Relaxed structures: P4/nmm BiOI(001) on P4/nmm LaSF(001)

5 cells of BiOI(001) on 5 of LaSF(001), with [1-20] along [120]; the film is strained by +1.1% and +1.1% in the plane and +0.9% along its normal. The learned potential PET-MAD placed the film on the substrate, for up to three pairs of terminations. DFT then relaxed up to 6 Å on each side of the interface, with the rest of the substrate held and the rest of the film rigid, and the same atoms of each slab alone.

The interface (20 Bi, 30 F, 20 I, 30 La, 20 O and 30 S atoms), relaxed in r2SCAN+rVV10:
150
Lattice="4.0386 8.0772 0 -8.0772 4.0386 0 0 0 51.2" pbc="T T F"
S -6.056 4.04 6.861
S -2.017 4.04 6.861
S -6.056 8.078 6.861
S -2.017 8.078 6.861
S 2.022 8.078 6.861
La 0.004 2.014 7.757
La -4.034 6.053 7.757
La 0.004 6.053 7.757
La -4.034 10.092 7.757
La 0.004 10.092 7.757
F -2.017 2.016 9.372
F -4.033 4.034 9.374
F 0.006 4.034 9.374
F -6.055 6.054 9.372
F -2.017 6.054 9.372
F 2.022 6.054 9.372
F -4.033 8.072 9.374
F 0.006 8.072 9.374
F -2.017 10.093 9.372
F -4.033 12.111 9.374
La -6.056 4.037 10.978
La -2.017 4.037 10.978
La -6.056 8.076 10.978
La -2.017 8.076 10.978
La 2.022 8.076 10.978
S -4.039 2.019 11.802
S 0 2.019 11.802
S -4.039 6.058 11.802
S 0 6.058 11.802
S -4.039 10.097 11.802
S -6.058 4.039 13.907
S -2.019 4.039 13.907
S 2.019 4.039 13.907
S -2.019 8.077 13.907
S 2.019 8.077 13.907
La -4.039 2.019 14.729
La 0 2.019 14.729
La -4.039 6.058 14.729
La 0 6.058 14.729
La -4.039 10.097 14.729
F 0 0 16.32
F -2.019 2.019 16.32
F -4.039 4.039 16.32
F 0 4.039 16.32
F -6.058 6.058 16.32
F -2.019 6.058 16.32
F 2.019 6.058 16.32
F -4.039 8.077 16.32
F 0 8.077 16.32
F -2.019 10.096 16.32
La -6.058 4.039 17.912
La -2.019 4.039 17.912
La 2.019 4.039 17.912
La -2.019 8.077 17.912
La 2.019 8.077 17.912
S -4.039 2.019 18.734
S 0 2.019 18.734
S -4.039 6.058 18.734
S 0 6.058 18.734
S -4.039 10.097 18.734
S -6.058 4.039 20.84
S -2.019 4.039 20.84
S 2.019 4.039 20.84
S -2.019 8.077 20.84
S 2.019 8.077 20.84
La -4.038 6.058 21.649
La -0.004 2.019 21.662
La 0.003 6.059 21.662
La -4.039 10.1 21.661
La 0.001 10.093 21.664
F 0.003 0.008 23.236
F -2.026 2.023 23.233
F -4.042 4.05 23.248
F 0 4.041 23.235
F -6.048 6.061 23.249
F 2.03 6.055 23.236
F -0.003 8.068 23.233
F -2.021 10.096 23.234
F -2.03 6.056 23.25
F -4.036 8.067 23.251
La -6.06 4.043 24.821
La -2.024 4.039 24.826
La -6.053 8.08 24.821
La -2.018 8.073 24.824
La 2.02 8.077 24.857
S -0.024 2.032 25.683
S 0.022 6.052 25.683
S -4.027 10.119 25.69
S -0.007 10.073 25.676
S -4.041 6.055 25.767
I 2.016 7.964 28.937
I -4.486 3.151 29.104
I -1.254 5.478 29.089
I -6.821 6.371 29.104
I -3.591 8.722 29.086
Bi -1.618 2.712 30.897
Bi 1.619 5.124 30.901
Bi -4.038 5.938 30.871
Bi -0.812 8.359 30.9
Bi -3.224 11.596 30.898
O -0.412 1.091 32.088
O 0.002 3.917 32.085
O -2.822 4.308 32.102
O -5.665 4.721 32.104
O 0.413 6.739 32.083
O -2.41 7.15 32.101
O -5.252 7.564 32.101
O 0.804 9.56 32.086
O -2.021 9.974 32.085
O -4.844 10.385 32.085
Bi -4.44 3.114 33.288
Bi -1.209 5.537 33.288
Bi -6.863 6.344 33.288
Bi 2.022 7.96 33.288
Bi -3.632 8.768 33.288
I -1.618 2.699 35.122
I 1.613 5.122 35.122
I -4.041 5.929 35.122
I -0.81 8.352 35.122
I -3.233 11.583 35.122
I -4.439 3.108 38.368
I -1.208 5.531 38.368
I -6.862 6.339 38.368
I 2.023 7.954 38.368
I -3.631 8.762 38.368
Bi -1.622 2.707 40.2
Bi 1.609 5.13 40.2
Bi -4.045 5.938 40.2
Bi -0.814 8.361 40.2
Bi -3.237 11.592 40.2
O -0.406 1.087 41.402
O -0.002 3.916 41.402
O -2.829 4.318 41.402
O -5.656 4.723 41.402
O 0.402 6.741 41.402
O -2.426 7.147 41.402
O -5.252 7.549 41.402
O 0.805 9.57 41.402
O -2.021 9.972 41.402
O -4.849 10.377 41.402
Bi -4.444 3.112 42.601
Bi -1.213 5.535 42.601
Bi -6.867 6.343 42.601
Bi 2.017 7.958 42.601
Bi -3.637 8.766 42.601
I -1.614 2.702 44.442
I 1.617 5.125 44.442
I -4.037 5.933 44.442
I -0.806 8.356 44.442
I -3.229 11.587 44.442

The strained slab of P4/nmm BiOI(001) alone (20 Bi, 20 I and 20 O atoms), relaxed in r2SCAN+rVV10:
60
Lattice="4.0386 8.0772 0 -8.0772 4.0386 0 0 0 28.8" pbc="T T F"
I -4.437 3.107 6.701
I -1.208 5.528 6.701
I -6.862 6.337 6.704
I 2.023 7.951 6.704
I -3.629 8.761 6.703
Bi -1.617 2.712 8.544
Bi 1.614 5.136 8.545
Bi -4.04 5.943 8.543
Bi -0.81 8.364 8.546
Bi -3.233 11.597 8.544
O -0.405 1.091 9.744
O -0.001 3.919 9.742
O -2.828 4.322 9.745
O -5.654 4.727 9.742
O 0.403 6.744 9.745
O -2.421 7.151 9.742
O -5.25 7.552 9.743
O 0.808 9.573 9.743
O -2.021 9.977 9.744
O -4.847 10.379 9.743
Bi -4.442 3.118 10.945
Bi -1.211 5.541 10.945
Bi -6.865 6.349 10.945
Bi 2.02 7.965 10.945
Bi -3.634 8.772 10.945
I -1.62 2.703 12.779
I 1.611 5.126 12.779
I -4.043 5.934 12.779
I -0.812 8.357 12.779
I -3.235 11.588 12.779
I -4.441 3.113 16.025
I -1.21 5.536 16.025
I -6.864 6.344 16.025
I 2.021 7.959 16.025
I -3.633 8.767 16.025
Bi -1.624 2.712 17.857
Bi 1.607 5.135 17.857
Bi -4.047 5.942 17.857
Bi -0.816 8.366 17.857
Bi -3.239 11.596 17.857
O -0.408 1.092 19.059
O -0.005 3.92 19.059
O -2.831 4.322 19.059
O -5.659 4.728 19.059
O 0.4 6.746 19.059
O -2.428 7.151 19.059
O -5.254 7.553 19.059
O 0.803 9.574 19.059
O -2.023 9.977 19.059
O -4.851 10.382 19.059
Bi -4.447 3.116 20.259
Bi -1.216 5.54 20.259
Bi -6.87 6.347 20.259
Bi 2.015 7.963 20.259
Bi -3.639 8.77 20.259
I -1.616 2.707 22.099
I 1.615 5.13 22.099
I -4.039 5.938 22.099
I -0.808 8.361 22.099
I -3.232 11.592 22.099
